Relaxed structures from a DFT study of P on Ga's site in GaAlAs2 (P-4m2)

They can include metastable forms and reference structures, such as a clean host or a free molecule. Learned potentials proposed many of the starting structures, and made any amorphous part.

A periodic cell (Al24As48Ga23P, charge +1, atomic moments summing to 0.5 μB), relaxed in r2SCAN:
96
Lattice="8.0284 0 -11.3381 4.0142 12.0426 -5.6691 8.0284 4.0142 11.3381" pbc="T T T"
As 10.034 8.037 -12.766
As 10.03 12.045 -12.744
As 14.055 12.047 -12.742
Ga 12.036 8.038 -11.34
Ga 12.042 12.044 -11.327
As 8.028 2.019 -9.918
As 8.032 6.016 -9.917
As 12.044 6.029 -9.922
As 8.022 10.038 -9.904
As 12.035 10.037 -9.912
As 16.062 14.06 -9.901
Al 10.063 1.994 -8.491
Al 10.041 6.016 -8.507
Al 10.032 10.027 -8.495
Al 14.045 10.036 -8.505
Al 14.052 14.048 -8.494
As 6.024 4.008 -7.096
As 10.028 4.01 -7.093
As 6.03 8.016 -7.094
As 10.039 8.017 -7.086
As 14.047 8.032 -7.091
As 6.026 12.045 -7.093
As 10.022 12.044 -7.096
As 14.041 12.04 -7.089
Ga 8.025 4.005 -5.667
Ga 12.045 4.007 -5.674
Ga 8.038 8.02 -5.667
Ga 12.048 8.022 -5.663
Ga 12.033 12.046 -5.669
Ga 16.044 12.038 -5.671
Ga 8.046 12.043 -5.636
As 8.039 6.015 -4.251
As 12.038 10.036 -4.253
As 4.012 2.002 -4.242
As 8.029 2.006 -4.239
As 4.018 6.023 -4.246
As 12.047 6.006 -4.24
As 4.013 10.021 -4.247
As 8.031 10.028 -4.246
As 16.053 10.039 -4.249
As 16.048 14.041 -4.242
As 12.038 14.051 -4.247
Al 6.019 2.015 -2.829
Al 6.031 6.025 -2.841
Al 10.041 6.024 -2.83
Al 14.068 6.05 -2.843
Al 10.04 10.037 -2.832
Al 14.044 10.047 -2.844
Al 18.061 10.048 -2.844
Al 6.045 10.052 -2.819
Al 14.037 14.049 -2.83
Al 10.041 14.051 -2.829
Al 18.038 14.067 -2.823
As 2.018 4.028 -1.425
As 6.029 4.023 -1.422
As 10.05 4.017 -1.419
As 14.054 4.017 -1.411
As 6.01 8.031 -1.429
As 10.033 8.032 -1.421
As 14.042 8.042 -1.426
As 10.035 12.042 -1.421
As 14.045 12.043 -1.422
Ga 4.028 4.025 0
Ga 8.035 4.015 0.005
Ga 12.025 4.016 0.042
P 16.054 4.018 0.001
Ga 8.022 8.03 -0.005
Ga 12.034 8.036 -0.001
Ga 16.058 8.05 -0.036
Ga 8.043 12.046 0.015
Ga 12.039 12.035 -0.005
Ga 16.048 12.045 -0.002
As 4.02 2.016 1.422
As 8.021 6.024 1.418
As 12.03 6.033 1.427
As 8.023 10.033 1.42
As 12.038 10.036 1.422
As 12.042 14.05 1.41
Al 6.018 6.028 2.833
Al 10.019 6.028 2.838
Al 14.021 6.007 2.844
Al 10.029 10.03 2.827
Al 14.047 10.024 2.824
Al 10.055 14.024 2.83
Al 14.033 14.022 2.826
As 6.02 4.019 4.242
As 10.028 4.017 4.244
As 10.031 8.033 4.248
As 10.028 12.034 4.248
Ga 12.044 12.014 5.637
Ga 8.023 4.019 5.66
Ga 12.024 4.01 5.674
Ga 8.023 8.04 5.662
Ga 12.036 8.027 5.664
As 8.03 6.027 7.08
Al 10.023 6.053 8.492

A periodic cell (Al24As48Ga23P), relaxed in r2SCAN:
96
Lattice="8.0284 0 -11.3381 4.0142 12.0426 -5.6691 8.0284 4.0142 11.3381" pbc="T T T"
Al 10.028 10.028 -14.162
As 10.027 8.025 -12.757
As 10.034 12.043 -12.764
As 14.046 12.043 -12.763
Ga 8.026 8.027 -11.333
Ga 12.039 8.031 -11.343
Ga 8.027 12.04 -11.338
Ga 12.039 12.046 -11.339
As 8.025 2.073 -9.885
As 8.029 6.029 -9.909
As 12.042 6.023 -9.92
As 8.03 10.034 -9.919
As 12.04 10.036 -9.919
As 16.061 14.048 -9.91
Al 10.044 2.012 -8.496
Al 6.023 6.021 -8.504
Al 10.039 6.017 -8.502
Al 10.034 10.037 -8.504
Al 14.05 10.038 -8.509
As 6.021 4.02 -7.09
As 10.045 4.016 -7.082
As 6.019 8.03 -7.092
As 10.034 8.029 -7.095
As 14.044 8.034 -7.094
As 6.079 12.047 -7.138
As 10.043 12.044 -7.09
As 14.054 12.042 -7.09
Ga 4.018 4.014 -5.672
Ga 8.03 4.012 -5.671
Ga 12.052 4.013 -5.659
Ga 8.028 8.03 -5.673
Ga 12.038 8.025 -5.671
Ga 8.043 12.045 -5.663
Ga 12.048 12.046 -5.669
Ga 16.058 12.042 -5.67
As 4.02 2.008 -4.255
As 8.033 6.022 -4.251
As 12.039 10.035 -4.252
As 8.032 2.009 -4.245
As 4.016 6.009 -4.243
As 12.049 6.022 -4.242
As 4.01 9.959 -4.208
As 8.021 10.035 -4.249
As 16.057 10.039 -4.249
As 16.055 14.048 -4.243
As 12.04 14.051 -4.244
Al 2.017 2.021 -2.85
Al 6.021 2.009 -2.834
Al 10.04 2.009 -2.83
Al 6.027 6.022 -2.837
Al 10.039 6.024 -2.834
Al 14.058 6.038 -2.838
Al 6.024 10.029 -2.824
Al 10.031 10.037 -2.84
Al 14.046 10.044 -2.84
Al 14.046 14.049 -2.832
As 2.002 4.019 -1.426
As 6.018 4.016 -1.423
As 10.034 4.018 -1.419
As 14.013 4.019 -1.443
As 6.027 8.023 -1.415
As 10.034 8.032 -1.423
As 14.047 8.041 -1.424
As 10.031 12.042 -1.426
As 14.047 12.042 -1.42
P 0.002 0.003 0.001
Ga 4.01 4.017 -0.004
Ga 8.023 4.013 0.001
Ga 12.03 4.018 0.017
Ga 8.029 8.021 0.006
Ga 12.038 8.034 -0.001
Ga 16.053 8.054 -0.01
Ga 8.025 12.045 -0.003
Ga 12.037 12.04 -0.004
As 4.013 2.011 1.421
As 8.03 6.016 1.427
As 12.038 6.029 1.426
As 8.028 10.037 1.418
As 12.043 10.037 1.422
As 12.045 14.051 1.417
Al 6.019 2.009 2.835
Al 6.019 6.025 2.834
Al 10.033 6.025 2.841
Al 14.039 6.027 2.842
Al 10.034 10.035 2.83
Al 10.044 14.039 2.83
Al 14.053 14.04 2.822
As 6.022 4.018 4.245
As 10.035 4.015 4.249
As 10.034 8.034 4.248
As 10.037 12.039 4.247
Ga 8.027 4.018 5.664
Ga 8.023 8.035 5.664
Ga 12.041 12.012 5.662
As 8.033 6.026 7.087
Al 10.036 10.04 8.501

A periodic cell (Al12As24Ga11P, charge -1, atomic moments summing to 0.4 μB), relaxed in r2SCAN:
48
Lattice="-4.0142 -8.0284 -5.6691 4.0142 -8.0284 5.6691 -8.0284 4.0142 5.6691" pbc="T T T"
Al -2.03 -10.077 -2.868
Al -2.041 -5.984 -2.864
Al -6.026 -5.985 -2.845
As -6.01 -8.034 -1.47
As -2.007 -8.03 -1.487
As -2.001 -12.046 -1.412
As -6.056 -4.002 -1.41
As -1.993 -4.027 -1.404
Ga -3.998 -8.032 -0.039
Ga -8.106 -4.009 -0.047
Ga -4.021 -4.022 -0.015
P -0.303 -0.023 0.333
As -0.038 -13.851 1.428
As -4.011 -10.023 1.399
As 0.022 -9.992 1.438
As 0.024 -6.093 1.44
As -8.044 -6.027 1.383
As -4.008 -6.029 1.399
As -0.04 -2.223 1.433
As -8.057 -2.014 1.405
As -4.022 -2.025 1.411
Al -6.005 -10.085 2.838
Al -2.009 -10.04 2.825
Al -6.028 -6.026 2.797
Al -2.004 -6.032 2.83
Al -2.016 -2.055 2.832
Al -6.036 -2.02 2.806
As -6.025 -8.028 4.203
As -2.024 -8.037 4.24
As -6.031 -4.025 4.223
As -6.022 -0.015 4.206
As -6.131 -12.041 4.266
As 1.998 -8.044 4.286
As -2.032 -4.041 4.268
Ga -4.01 -0.014 5.635
Ga -4.034 -8.037 5.655
Ga -0.02 -8.033 5.683
Ga -8.01 -7.939 5.657
Ga -8.036 -4.028 5.656
Ga -4.037 -4.029 5.684
Ga -0.003 -4.025 5.679
Ga -8.001 -0.113 5.664
As -4.019 -6.041 7.089
As -0.016 -6.032 7.097
As -4.002 -2.007 7.082
Al -5.992 -6.032 8.528
Al -2.014 -5.98 8.521
Al -5.981 -2.022 8.528

A periodic cell (Al12As24Ga11P, charge -1, atomic moments summing to 0.4 μB), relaxed in r2SCAN:
48
Lattice="-4.0142 -8.0284 -5.6691 4.0142 -8.0284 5.6691 -8.0284 4.0142 5.6691" pbc="T T T"
Al -5.943 -5.957 -2.862
Al -2.057 -5.948 -2.868
Al -2.009 -10.019 -2.809
As -1.973 -7.963 -1.463
As -1.972 -12.013 -1.39
As -6.003 -7.971 -1.432
As -5.995 -3.976 -1.412
As -1.989 -3.997 -1.389
Ga -3.997 -12.013 0.016
Ga -8.011 -7.982 0.002
Ga -3.967 -7.974 -0.039
Ga -3.995 -3.979 0.017
Ga 0.003 -4.044 0.044
Ga -8.006 -3.939 -0.012
Ga 0.018 -12.025 0.073
As 0.007 -14.059 1.348
As -3.962 -9.963 1.384
As 0.037 -9.991 1.432
As -8.038 -5.964 1.413
As -3.997 -5.99 1.429
As -4.02 -1.975 1.447
As -8.04 -1.95 1.436
As 0.039 -6.037 1.461
As -0.062 -2.16 1.547
Al -1.976 -10.002 2.837
Al -5.954 -9.943 2.8
Al -6.02 -5.973 2.835
Al -1.988 -5.996 2.853
Al -2.05 -2.006 2.914
Al -6.031 -1.948 2.852
As -5.89 -11.948 4.12
As -6.021 -7.968 4.253
As -1.987 -8.001 4.261
As 2.027 -8.035 4.275
As -6.012 -3.966 4.25
As -2.027 -4.012 4.301
As -6.02 0.059 4.266
P -7.976 3.641 5.55
Ga -4.003 -7.986 5.668
Ga 0.03 -7.989 5.704
Ga -8.013 -3.989 5.685
Ga -4.024 -3.992 5.717
As -4 -6 7.118
As 0.037 -5.992 7.11
As -3.989 -1.958 7.105
Al -5.993 -6.016 8.533
Al -1.973 -5.965 8.508
Al -5.971 -1.986 8.558

A periodic cell (Al12As24Ga11P, charge +2), relaxed in HSE06:
48
Lattice="-4.0142 -8.0284 -5.6691 4.0142 -8.0284 5.6691 -8.0284 4.0142 5.6691" pbc="T T T"
Al -6.069 -6.065 -2.829
As -2.048 -4.052 -1.459
As -6.037 -4.036 -1.453
As -2.028 -12.01 -1.438
As -6.027 -8.032 -1.407
As -2.015 -8.035 -1.388
Ga -4.023 -12.022 0.003
Ga -4.031 -8.037 0.033
Ga -8.015 -4.03 0.043
Ga -4.039 -4.04 -0.002
As -0.01 -14.113 1.351
As 0.013 -10.043 1.449
As -8.014 -6.033 1.423
As -4.005 -6.026 1.426
As 0.018 -6.015 1.438
As -8.012 -2.007 1.408
As -4.026 -2.026 1.408
As -0.007 -1.948 1.357
As -4.022 -10.051 1.453
Al -6.057 -9.992 2.828
Al -2.005 -10.039 2.843
Al -9.994 -5.971 2.835
Al -6.004 -6.009 2.833
Al -1.997 -6.01 2.83
Al -9.996 -2.07 2.826
Al -6.02 -2.025 2.835
Al -2.052 -1.968 2.833
As -5.989 -8.015 4.238
As -1.968 -8.022 4.23
As -6.022 -4.016 4.243
As -1.979 -3.993 4.213
As -6.016 -0.014 4.232
As -6.095 -12.042 4.291
As 2.063 -8.022 4.298
Ga -8.01 -7.987 5.602
Ga -4.002 -3.996 5.632
Ga -8.038 -0.038 5.598
Ga -3.98 -8.03 5.66
Ga -0.027 -8.019 5.742
P 4.009 -8.03 5.667
Ga -8.01 -4.018 5.678
Ga -4.024 0.002 5.669
As -4.008 -6.007 7.051
As -0.029 -5.988 7.109
As -4.012 -2.009 7.069
Al -5.976 -6.062 8.491
Al -2.059 -6.058 8.499
Al -5.98 -1.958 8.495

A periodic cell (Al12As24Ga11P, charge +1, net moment 1 μB), relaxed in HSE06:
48
Lattice="-4.0142 -8.0284 -5.6691 4.0142 -8.0284 5.6691 -8.0284 4.0142 5.6691" pbc="T T T"
P -4.005 -8.025 -5.655
Al -6.048 -6.03 -2.831
As -2.019 -12.021 -1.423
As -6.014 -8.03 -1.43
As -2.013 -8.032 -1.422
As -6.041 -4.02 -1.432
As -2.028 -4.034 -1.435
Ga -4.023 -12.028 0.005
Ga -4.017 -8.036 0.01
Ga -8.03 -4.024 0.031
Ga -4.031 -4.028 -0.003
As -0.022 -14.013 1.386
As -4.019 -10.04 1.44
As 0.017 -10.021 1.443
As -8.025 -6.037 1.419
As -4.005 -6.027 1.418
As 0.019 -6.042 1.444
As -8.029 -2 1.411
As -4.023 -2.024 1.418
As -0.015 -2.042 1.38
Al -6.046 -10.008 2.826
Al -2.003 -10.037 2.839
Al -10.027 -6.005 2.824
Al -6.01 -6.014 2.825
Al -2.001 -6.016 2.833
Al -10.029 -2.028 2.823
Al -6.027 -2.019 2.83
Al -2.028 -1.998 2.831
As -6.047 -12.046 4.243
As -6.006 -8.016 4.235
As -1.972 -8.025 4.237
As -6.02 -4.018 4.237
As -1.996 -4.006 4.233
As -6.026 -0.016 4.236
As 2.046 -8.021 4.276
Ga -8.018 -7.978 5.635
Ga -4.009 -4.01 5.649
Ga -8.036 -0.056 5.636
Ga -4.015 0.003 5.649
Ga -3.993 -8.031 5.65
Ga -0.001 -8.025 5.721
Ga -8.016 -4.015 5.668
As -4.014 -6.022 7.062
As -0.02 -5.998 7.105
As -4.01 -2.003 7.063
Al -2.044 -6.05 8.499
Al -5.984 -6.043 8.505
Al -5.979 -1.975 8.505

A periodic cell (Al12As24Ga11P), relaxed in HSE06:
48
Lattice="-4.0142 -8.0284 -5.6691 4.0142 -8.0284 5.6691 -8.0284 4.0142 5.6691" pbc="T T T"
Al -5.917 -5.957 -2.872
Al -2.149 -5.977 -2.872
As -1.996 -11.986 -1.419
As -6.009 -7.968 -1.434
As -2.02 -7.98 -1.421
As -6.071 -3.988 -1.402
As -2.015 -4.022 -1.403
Ga -4.005 -12.036 0.009
Ga -0.007 -8.068 0.011
Ga -8.022 -8.006 -0.025
Ga -4.019 -8.04 0.019
Ga -0.01 -4.117 0.022
Ga -4.033 -4.013 -0.002
Ga -0.008 -12.112 0.107
Ga -8.038 -3.979 0.091
As -0.024 -14.212 1.304
As 0.011 -10.053 1.438
As -8.013 -6.022 1.433
As -4.008 -6.019 1.432
As -4.037 -2.011 1.434
As 0 -2.035 1.363
As -4.018 -10.045 1.466
As 0.03 -6.095 1.473
As -8.08 -1.964 1.473
Al -10.011 -5.96 2.838
Al -1.998 -6.005 2.847
Al -6.047 -1.992 2.846
Al -2.03 -1.93 2.822
Al -6.061 -9.974 2.851
Al -1.987 -10.016 2.859
Al -6.006 -6.017 2.856
As -6.029 -4.002 4.245
As -1.974 -3.964 4.212
As -6.044 -12.034 4.257
As -6.041 -8.005 4.282
As -1.968 -8.005 4.263
As 2.032 -8.018 4.261
As -6.034 0.005 4.254
P -8.028 2.94 4.879
Ga -3.999 -3.997 5.632
Ga -4.001 -8.025 5.666
Ga 0.011 -8.007 5.749
As -3.991 -5.996 7.056
As 0.034 -5.996 7.125
As -4.004 -1.989 7.062
Al -5.984 -6.029 8.509
Al -2.007 -6.022 8.494
Al -5.962 -1.945 8.522

A periodic cell (Al12As24Ga11P, charge -1, net moment 1 μB), relaxed in HSE06:
48
Lattice="-4.0142 -8.0284 -5.6691 4.0142 -8.0284 5.6691 -8.0284 4.0142 5.6691" pbc="T T T"
Al -5.997 -6.051 -2.895
As -1.979 -8.031 -1.458
As -6.027 -4.042 -1.454
As -1.979 -12.022 -1.44
As -5.998 -8.047 -1.448
As -1.975 -4.046 -1.43
Ga -8.1 -4.017 -0.123
Ga -7.999 -8.052 -0.003
Ga -3.991 -8.047 -0.027
Ga -4.015 -4.032 -0.041
P -0.861 -0.01 0.715
As 0.02 -13.906 1.396
As -3.98 -10.046 1.393
As 0.071 -10.009 1.438
As 0.072 -6.059 1.443
As -8.001 -6.009 1.367
As -3.977 -6.03 1.386
As 0.011 -2.153 1.392
As -8.007 -2.038 1.376
As -4.002 -2.035 1.382
Al -1.977 -10.066 2.811
Al -10 -6.019 2.783
Al -5.996 -6.03 2.788
Al -1.978 -6.026 2.82
Al -10.003 -2.012 2.786
Al -6.001 -2.024 2.794
Al -1.988 -2.014 2.789
Al -5.956 -10.156 2.868
As -5.984 -8.046 4.177
As -2.032 -8.047 4.206
As -5.996 -4.028 4.217
As -2.009 -4.022 4.231
As -5.962 -0.005 4.183
As -6.193 -12.05 4.345
As 2.015 -8.042 4.305
Ga -7.97 -7.951 5.611
Ga -0.045 -8.04 5.647
Ga -7.958 -0.089 5.61
Ga -4.019 -8.037 5.658
Ga -7.989 -4.019 5.662
Ga -4.001 -4.04 5.673
Ga 0.012 -4.027 5.651
As -3.96 -6.042 7.096
As 0.006 -6.037 7.06
As -3.952 -2.03 7.09
Al -5.934 -6.041 8.53
Al -1.951 -5.921 8.543
Al -5.926 -2.009 8.531

A periodic cell (Al12As24Ga11P, charge -2), relaxed in HSE06:
48
Lattice="-4.0142 -8.0284 -5.6691 4.0142 -8.0284 5.6691 -8.0284 4.0142 5.6691" pbc="T T T"
Al -6.011 -5.981 -2.893
Al -2.052 -5.962 -2.881
As -2.006 -8.013 -1.493
As -1.996 -12.023 -1.403
As -6.028 -7.987 -1.448
As -6.07 -3.998 -1.418
As -1.98 -4.017 -1.4
Ga -8.145 -3.973 -0.098
Ga -8.023 -8.026 0.01
Ga -4.003 -8.004 -0.045
Ga -0.001 -8.015 -0.002
Ga -4.03 -3.994 -0.034
P -0.643 -0.077 0.688
As -0.028 -13.81 1.415
As -4.001 -9.992 1.389
As -8.037 -5.98 1.382
As -4.003 -5.993 1.394
As -0.019 -2.313 1.438
As -8.059 -1.99 1.396
As -4.05 -2.002 1.391
As 0.04 -9.957 1.456
As 0.052 -6.083 1.48
Al -1.999 -1.915 2.733
Al -2.007 -10.025 2.83
Al -10.052 -6.053 2.792
Al -6.023 -6.004 2.8
Al -2.005 -5.962 2.844
Al -6.041 -1.999 2.807
Al -5.975 -10.12 2.865
Al 2.053 -10.011 2.899
As -6.029 -8.018 4.193
As -2.059 -7.998 4.221
As -6.019 -4.004 4.233
As -2.054 -3.933 4.233
As -5.988 0.022 4.186
As -6.218 -12.007 4.333
As 2.024 -8.05 4.382
Ga -7.969 -0.15 5.632
Ga -4.053 -7.998 5.661
Ga -0.049 -8.012 5.654
Ga -8.003 -7.903 5.667
Ga -4.018 -4.018 5.703
Ga -0.028 -3.993 5.659
As -4.002 -6.022 7.128
As -0.02 -6.013 7.069
As -3.989 -1.999 7.114
Al -1.974 -5.886 8.547
Al -5.943 -2.038 8.59

A periodic cell (Al12As24Ga11P, charge -2, net moment 2 μB), relaxed in HSE06:
48
Lattice="-4.0142 -8.0284 -5.6691 4.0142 -8.0284 5.6691 -8.0284 4.0142 5.6691" pbc="T T T"
Al -6.009 -6.054 -2.871
As -2.022 -12.055 -1.461
As -6.057 -8.014 -1.375
As -2.026 -8.003 -1.45
As -6.051 -4.02 -1.441
As -2.007 -3.965 -1.45
Ga -8.125 -3.988 -0.108
Ga -4.026 -8.019 0.003
Ga -0.015 -8.011 -0.005
Ga -4.027 -3.992 -0.035
Ga -8.05 -8.032 0.051
P -0.798 0.042 1.057
As -4.017 -10.03 1.408
As 0.003 -10.021 1.373
As -8.037 -5.974 1.401
As -4.004 -5.993 1.402
As 0.008 -6.009 1.386
As 0.033 -2.134 1.438
As -8.022 -2.005 1.39
As -4.005 -1.994 1.387
As 0.038 -13.849 1.47
Al -2 -10.043 2.813
Al 1.997 -6.082 2.846
Al -10.023 -6.015 2.833
Al -6.022 -6.002 2.803
Al -1.996 -5.991 2.824
Al -10.004 -1.959 2.831
Al -6.006 -1.991 2.799
Al -1.983 -1.929 2.793
Al -6.002 -10.142 2.88
As -6.006 -8.029 4.181
As -2.019 -8.019 4.213
As -6.028 -3.997 4.226
As -2.034 -3.974 4.224
As -5.99 0.026 4.195
As 2.081 -8.031 4.285
As -6.226 -12.034 4.367
Ga -8.028 -7.968 5.585
Ga 0.033 -8.015 5.601
Ga -8.013 -0.027 5.595
Ga -4.023 -8.008 5.654
Ga -4.018 -4.017 5.677
Ga -0.013 -4.011 5.653
As -3.999 -6.02 7.101
As -0.007 -6.021 7.064
As -4.012 -2.02 7.118
Al -6.029 -5.951 8.489
Al -1.976 -5.897 8.543

A periodic cell (Al12As24Ga11P, charge +2), relaxed in DD-RSH-CAM:
48
Lattice="-4.0142 -8.0284 -5.6691 4.0142 -8.0284 5.6691 -8.0284 4.0142 5.6691" pbc="T T T"
Al -6.068 -6.068 -2.833
As -2.047 -4.055 -1.465
As -6.039 -4.038 -1.462
As -2.025 -12.007 -1.444
As -6.024 -8.032 -1.411
As -2.018 -8.035 -1.393
Ga -4.023 -12.02 0.001
Ga -4.031 -8.041 0.037
Ga -8.016 -4.032 0.042
Ga -4.041 -4.039 -0.006
As -0.011 -14.123 1.353
As -8.014 -6.036 1.431
As -4.005 -6.024 1.428
As 0.02 -6.016 1.448
As -8.012 -2.006 1.408
As -4.026 -2.028 1.416
As -0.007 -1.939 1.351
As -4.025 -10.056 1.465
As 0.014 -10.043 1.453
Al -6.062 -9.995 2.833
Al -2.003 -10.038 2.844
Al -9.999 -5.97 2.831
Al -6.002 -6.009 2.833
Al -1.998 -6.01 2.83
Al -9.997 -2.072 2.822
Al -6.022 -2.025 2.835
Al -2.047 -1.965 2.828
As -5.99 -8.015 4.234
As -1.962 -8.021 4.225
As -6.021 -4.016 4.239
As -1.978 -3.99 4.203
As -6.02 -0.014 4.228
As -6.098 -12.042 4.292
As 2.065 -8.022 4.297
Ga -8.009 -7.992 5.606
Ga -3.999 -3.998 5.63
Ga -8.04 -0.037 5.602
Ga -3.978 -8.027 5.658
Ga -0.023 -8.02 5.745
P 4.007 -8.026 5.661
Ga -8.011 -4.017 5.679
Ga -4.025 0.004 5.667
As -4.009 -6.007 7.059
As -0.032 -5.984 7.113
As -4.012 -2.009 7.072
Al -5.976 -6.06 8.496
Al -2.06 -6.055 8.503
Al -5.976 -1.959 8.5

A periodic cell (Al12As24Ga11P, charge +1, net moment 1 μB), relaxed in DD-RSH-CAM:
48
Lattice="-4.0142 -8.0284 -5.6691 4.0142 -8.0284 5.6691 -8.0284 4.0142 5.6691" pbc="T T T"
P -4.008 -8.026 -5.66
Al -6.048 -6.032 -2.834
As -2.018 -12.021 -1.431
As -6.015 -8.029 -1.435
As -2.011 -8.031 -1.428
As -6.045 -4.022 -1.44
As -2.027 -4.037 -1.439
Ga -4.023 -12.028 0.004
Ga -4.016 -8.034 0.009
Ga -8.037 -4.022 0.028
Ga -4.033 -4.027 -0.003
As -0.019 -14.023 1.39
As -4.017 -10.04 1.445
As 0.018 -10.024 1.448
As -8.025 -6.034 1.424
As -4.005 -6.025 1.422
As 0.021 -6.036 1.448
As -8.029 -2.003 1.416
As -4.021 -2.023 1.422
As -0.014 -2.031 1.382
Al -6.045 -10.008 2.826
Al -2.001 -10.036 2.84
Al -10.027 -6.002 2.823
Al -6.01 -6.017 2.825
Al -1.999 -6.018 2.833
Al -10.028 -2.029 2.822
Al -6.026 -2.02 2.83
Al -2.027 -1.995 2.83
As -6.061 -12.045 4.241
As -6.008 -8.019 4.232
As -1.97 -8.026 4.236
As -6.022 -4.019 4.232
As -1.998 -4.006 4.224
As -6.024 -0.015 4.23
As 2.058 -8.025 4.273
Ga -8.02 -7.982 5.637
Ga -4.01 -4.01 5.649
Ga -8.034 -0.047 5.636
Ga -3.993 -8.031 5.654
Ga 0.004 -8.024 5.72
Ga -8.017 -4.015 5.672
Ga -4.015 0.002 5.654
As -4.015 -6.021 7.07
As -0.02 -5.998 7.108
As -4.011 -2.005 7.073
Al -5.985 -6.048 8.506
Al -2.043 -6.049 8.499
Al -5.981 -1.976 8.508

A periodic cell (Al12As24Ga11P), relaxed in DD-RSH-CAM:
48
Lattice="-4.0142 -8.0284 -5.6691 4.0142 -8.0284 5.6691 -8.0284 4.0142 5.6691" pbc="T T T"
Al -5.914 -5.959 -2.875
Al -2.153 -5.98 -2.876
As -1.996 -11.982 -1.424
As -6.009 -7.966 -1.438
As -2.021 -7.979 -1.426
As -6.074 -3.99 -1.41
As -2.017 -4.023 -1.412
Ga -4.005 -12.036 0.009
Ga -0.007 -8.069 0.01
Ga -8.023 -8.005 -0.026
Ga -4.02 -8.042 0.021
Ga -0.012 -4.114 0.024
Ga -4.035 -4.014 -0.003
Ga -0.008 -12.12 0.106
Ga -8.042 -3.98 0.089
As -0.025 -14.233 1.298
As 0.011 -10.057 1.444
As -8.014 -6.022 1.439
As -4.008 -6.02 1.437
As -4.038 -2.013 1.439
As -0.001 -2.024 1.365
As -4.02 -10.047 1.475
As 0.032 -6.096 1.481
As -8.082 -1.965 1.478
Al -10.013 -5.956 2.836
Al -1.998 -6.003 2.847
Al -6.049 -1.991 2.847
Al -2.029 -1.927 2.821
Al -6.063 -9.974 2.854
Al -1.987 -10.015 2.86
Al -6.006 -6.016 2.857
As -6.029 -4.001 4.24
As -1.972 -3.961 4.205
As -6.035 0.008 4.249
As -6.054 -12.031 4.258
As -6.04 -8.003 4.279
As -1.963 -8.003 4.258
As 2.042 -8.015 4.262
P -8.027 2.931 4.875
Ga -3.997 -3.996 5.631
Ga -3.998 -8.025 5.666
Ga 0.017 -8.007 5.75
As -3.989 -5.994 7.063
As 0.036 -5.995 7.131
As -4.004 -1.989 7.067
Al -5.985 -6.027 8.51
Al -2.004 -6.019 8.496
Al -5.96 -1.944 8.525

A periodic cell (Al12As24Ga11P, charge -1, net moment 1 μB), relaxed in DD-RSH-CAM:
48
Lattice="-4.0142 -8.0284 -5.6691 4.0142 -8.0284 5.6691 -8.0284 4.0142 5.6691" pbc="T T T"
Al -5.996 -6.051 -2.896
As -5.997 -8.047 -1.456
As -1.979 -8.031 -1.46
As -6.033 -4.043 -1.46
As -1.979 -12.021 -1.446
As -1.977 -4.046 -1.435
Ga -8.111 -4.017 -0.125
Ga -7.998 -8.052 -0.005
Ga -3.992 -8.049 -0.025
Ga -4.019 -4.033 -0.042
P -0.865 -0.009 0.713
As 0.023 -13.916 1.397
As -3.983 -10.048 1.402
As 0.073 -10.013 1.445
As 0.075 -6.056 1.449
As -8.001 -6.008 1.37
As -3.976 -6.031 1.392
As 0.014 -2.142 1.392
As -8.006 -2.039 1.381
As -4 -2.036 1.386
Al -1.977 -10.067 2.811
Al -9.999 -6.017 2.782
Al -5.995 -6.028 2.787
Al -1.976 -6.026 2.819
Al -10.002 -2.014 2.787
Al -5.999 -2.024 2.793
Al -1.986 -2.015 2.787
Al -5.959 -10.161 2.874
As -5.981 -8.047 4.169
As -2.026 -8.047 4.2
As -5.997 -4.028 4.212
As -2.008 -4.021 4.225
As -5.961 -0.003 4.176
As 2.024 -8.041 4.298
As -6.219 -12.05 4.354
Ga -7.969 -7.956 5.608
Ga -0.038 -8.039 5.648
Ga -7.958 -0.084 5.608
Ga -4.016 -8.037 5.657
Ga -7.989 -4.02 5.664
Ga -4.001 -4.04 5.673
Ga 0.012 -4.027 5.651
As -3.959 -6.043 7.1
As 0.004 -6.034 7.069
As -3.95 -2.029 7.095
Al -5.931 -6.04 8.53
Al -1.955 -5.917 8.547
Al -5.922 -2.01 8.531

A periodic cell (Al12As24Ga11P, charge -2), relaxed in DD-RSH-CAM:
48
Lattice="-4.0142 -8.0284 -5.6691 4.0142 -8.0284 5.6691 -8.0284 4.0142 5.6691" pbc="T T T"
Al -6.014 -5.982 -2.896
Al -2.048 -5.964 -2.882
As -6.027 -7.986 -1.455
As -2.007 -8.012 -1.498
As -1.996 -12.023 -1.408
As -6.078 -4.001 -1.423
As -1.98 -4.018 -1.405
Ga -8.157 -3.975 -0.099
Ga -8.023 -8.024 0.008
Ga -4.004 -8.007 -0.042
Ga -0.001 -8.013 -0.002
Ga -4.034 -3.992 -0.037
P -0.642 -0.077 0.686
As -0.026 -13.822 1.418
As -4.004 -9.994 1.401
As -8.036 -5.98 1.389
As -4.002 -5.991 1.396
As -0.015 -2.305 1.438
As -8.058 -1.989 1.396
As -4.051 -2.004 1.399
As 0.043 -9.96 1.459
As 0.055 -6.081 1.489
Al -1.997 -1.913 2.731
Al -2.004 -10.026 2.83
Al -10.051 -6.051 2.793
Al -6.02 -6.004 2.8
Al -2.005 -5.96 2.845
Al -6.043 -2 2.808
Al -5.98 -10.126 2.869
As -6.029 -8.021 4.184
As -2.051 -7.998 4.216
As -6.017 -4.005 4.23
As -2.057 -3.929 4.226
As -5.987 0.026 4.177
As -6.245 -12.005 4.344
As 2.035 -8.049 4.375
Ga -7.967 -0.148 5.628
Ga -4.05 -7.996 5.658
Ga -0.04 -8.013 5.655
Ga -8.001 -7.909 5.663
Ga -4.017 -4.021 5.706
Ga -0.03 -3.991 5.658
As -4 -6.026 7.136
As -0.024 -6.01 7.074
As -3.988 -1.997 7.116
Al -5.973 -5.997 8.569
Al -1.976 -5.878 8.553
Al -5.938 -2.038 8.59
